Relaxed structures: ZrNbSb

In ZrNbSb, every Sb atom was replaced by P, As or Bi. Each began in the structure of ZrNbSb, and the atoms and the lattice relaxed within its symmetry.

ZrNbSb (I4/mmm), relaxed in optB88-vdW (VASP):
{"group": "I4/mmm", "cell": {"a": 4.13, "c": 15.009}, "sites": [["Nb", "4c", 0, 0.5, 0], ["Sb", "4e", 0, 0, 0.3607], ["Zr", "4e", 0, 0, 0.1649]]}

ZrNbSb (I4/mmm), relaxed in r2SCAN+SOC (our DFT code):
{"group": "I4/mmm", "cell": {"a": 4.119, "c": 14.991}, "sites": [["Nb", "4c", 0, 0.5, 0], ["Sb", "4e", 0, 0, 0.3615], ["Zr", "4e", 0, 0, 0.1658]]}

ZrNbSb (I4/mmm), relaxed in TM (VASP):
{"group": "I4/mmm", "cell": {"a": 4.08, "c": 14.963}, "sites": [["Nb", "4c", 0, 0.5, 0], ["Sb", "4e", 0, 0, 0.3627], ["Zr", "4e", 0, 0, 0.168]]}

ZrNbP (I4/mmm), relaxed in PBEsol (our DFT code):
{"group": "I4/mmm", "cell": {"a": 3.781, "c": 14.123}, "sites": [["Nb", "4c", 0, 0.5, 0], ["P", "4e", 0, 0, 0.3654], ["Zr", "4e", 0, 0, 0.1757]]}

ZrNbP (I4/mmm), relaxed in optB88-vdW (VASP):
{"group": "I4/mmm", "cell": {"a": 3.827, "c": 14.253}, "sites": [["Nb", "4c", 0, 0.5, 0], ["P", "4e", 0, 0, 0.3644], ["Zr", "4e", 0, 0, 0.1752]]}

ZrNbP (I4/mmm), relaxed in r2SCAN+SOC (our DFT code):
{"group": "I4/mmm", "cell": {"a": 3.82, "c": 14.229}, "sites": [["Nb", "4c", 0, 0.5, 0], ["P", "4e", 0, 0, 0.3651], ["Zr", "4e", 0, 0, 0.1753]]}

ZrNbP (I4/mmm), relaxed in TM (VASP):
{"group": "I4/mmm", "cell": {"a": 3.796, "c": 14.166}, "sites": [["Nb", "4c", 0, 0.5, 0], ["P", "4e", 0, 0, 0.366], ["Zr", "4e", 0, 0, 0.1758]]}

ZrNbP (I4/mmm), relaxed in HSE06 (our DFT code):
{"group": "I4/mmm", "cell": {"a": 3.799, "c": 14.184}, "sites": [["Nb", "4c", 0, 0.5, 0], ["P", "4e", 0, 0, 0.366], ["Zr", "4e", 0, 0, 0.1759]]}

ZrNbAs (I4/mmm), relaxed in PBEsol (our DFT code):
{"group": "I4/mmm", "cell": {"a": 3.868, "c": 14.397}, "sites": [["As", "4e", 0, 0, 0.3637], ["Nb", "4c", 0, 0.5, 0], ["Zr", "4e", 0, 0, 0.1731]]}

ZrNbAs (I4/mmm), relaxed in optB88-vdW (VASP):
{"group": "I4/mmm", "cell": {"a": 3.919, "c": 14.546}, "sites": [["As", "4e", 0, 0, 0.3627], ["Nb", "4c", 0, 0.5, 0], ["Zr", "4e", 0, 0, 0.1724]]}

ZrNbAs (I4/mmm), relaxed in r2SCAN+SOC (our DFT code):
{"group": "I4/mmm", "cell": {"a": 3.907, "c": 14.508}, "sites": [["As", "4e", 0, 0, 0.3634], ["Nb", "4c", 0, 0.5, 0], ["Zr", "4e", 0, 0, 0.1728]]}

ZrNbAs (I4/mmm), relaxed in TM (VASP):
{"group": "I4/mmm", "cell": {"a": 3.882, "c": 14.444}, "sites": [["As", "4e", 0, 0, 0.3644], ["Nb", "4c", 0, 0.5, 0], ["Zr", "4e", 0, 0, 0.1735]]}

ZrNbAs (I4/mmm), relaxed in HSE06 (our DFT code):
{"group": "I4/mmm", "cell": {"a": 3.887, "c": 14.455}, "sites": [["As", "4e", 0, 0, 0.3641], ["Nb", "4c", 0, 0.5, 0], ["Zr", "4e", 0, 0, 0.1731]]}

ZrNbBi (I4/mmm), relaxed in PBEsol (our DFT code):
{"group": "I4/mmm", "cell": {"a": 4.189, "c": 14.919}, "sites": [["Bi", "4e", 0, 0, 0.3582], ["Nb", "4c", 0, 0.5, 0], ["Zr", "4e", 0, 0, 0.1573]]}

ZrNbBi (I4/mmm), relaxed in optB88-vdW (VASP):
{"group": "I4/mmm", "cell": {"a": 4.255, "c": 15.013}, "sites": [["Bi", "4e", 0, 0, 0.3566], ["Nb", "4c", 0, 0.5, 0], ["Zr", "4e", 0, 0, 0.1537]]}

ZrNbBi (I4/mmm), relaxed in r2SCAN+SOC (our DFT code):
{"group": "I4/mmm", "cell": {"a": 4.235, "c": 15.009}, "sites": [["Bi", "4e", 0, 0, 0.3576], ["Nb", "4c", 0, 0.5, 0], ["Zr", "4e", 0, 0, 0.1557]]}

ZrNbBi (I4/mmm), relaxed in TM (VASP):
{"group": "I4/mmm", "cell": {"a": 4.195, "c": 15.017}, "sites": [["Bi", "4e", 0, 0, 0.3592], ["Nb", "4c", 0, 0.5, 0], ["Zr", "4e", 0, 0, 0.1595]]}

ZrNbBi (I4/mmm), relaxed in HSE06 (our DFT code):
{"group": "I4/mmm", "cell": {"a": 4.204, "c": 14.987}, "sites": [["Bi", "4e", 0, 0, 0.3593], ["Nb", "4c", 0, 0.5, 0], ["Zr", "4e", 0, 0, 0.1584]]}

ZrNbAs (I4/mmm), held on the lattice of ZrNbSb, relaxed in r2SCAN (our DFT code):
{"group": "I4/mmm", "cell": {"a": 4.119, "c": 14.994}, "sites": [["As", "4e", 0, 0, 0.3651], ["Nb", "4c", 0, 0.5, 0], ["Zr", "4e", 0, 0, 0.1678]]}

ZrNbAs (I4/mmm), held on the lattice of ZrNbSb, relaxed in PBEsol (our DFT code):
{"group": "I4/mmm", "cell": {"a": 4.072, "c": 14.894}, "sites": [["As", "4e", 0, 0, 0.366], ["Nb", "4c", 0, 0.5, 0], ["Zr", "4e", 0, 0, 0.1685]]}

ZrNbAs (I4/mmm), held on the lattice of ZrNbSb, relaxed in optB88-vdW (VASP):
{"group": "I4/mmm", "cell": {"a": 4.13, "c": 15.01}, "sites": [["As", "4e", 0, 0, 0.3644], ["Nb", "4c", 0, 0.5, 0], ["Zr", "4e", 0, 0, 0.1671]]}

ZrNbAs (I4/mmm), held on the lattice of ZrNbSb, relaxed in r2SCAN+SOC (our DFT code):
{"group": "I4/mmm", "cell": {"a": 4.119, "c": 14.991}, "sites": [["As", "4e", 0, 0, 0.3651], ["Nb", "4c", 0, 0.5, 0], ["Zr", "4e", 0, 0, 0.1679]]}

ZrNbAs (I4/mmm), held on the lattice of ZrNbSb, relaxed in TM (VASP):
{"group": "I4/mmm", "cell": {"a": 4.08, "c": 14.964}, "sites": [["As", "4e", 0, 0, 0.3666], ["Nb", "4c", 0, 0.5, 0], ["Zr", "4e", 0, 0, 0.1693]]}

ZrNbAs (I4/mmm), held on the lattice of ZrNbSb, relaxed in HSE06 (our DFT code):
{"group": "I4/mmm", "cell": {"a": 4.087, "c": 14.976}, "sites": [["As", "4e", 0, 0, 0.3663], ["Nb", "4c", 0, 0.5, 0], ["Zr", "4e", 0, 0, 0.1686]]}
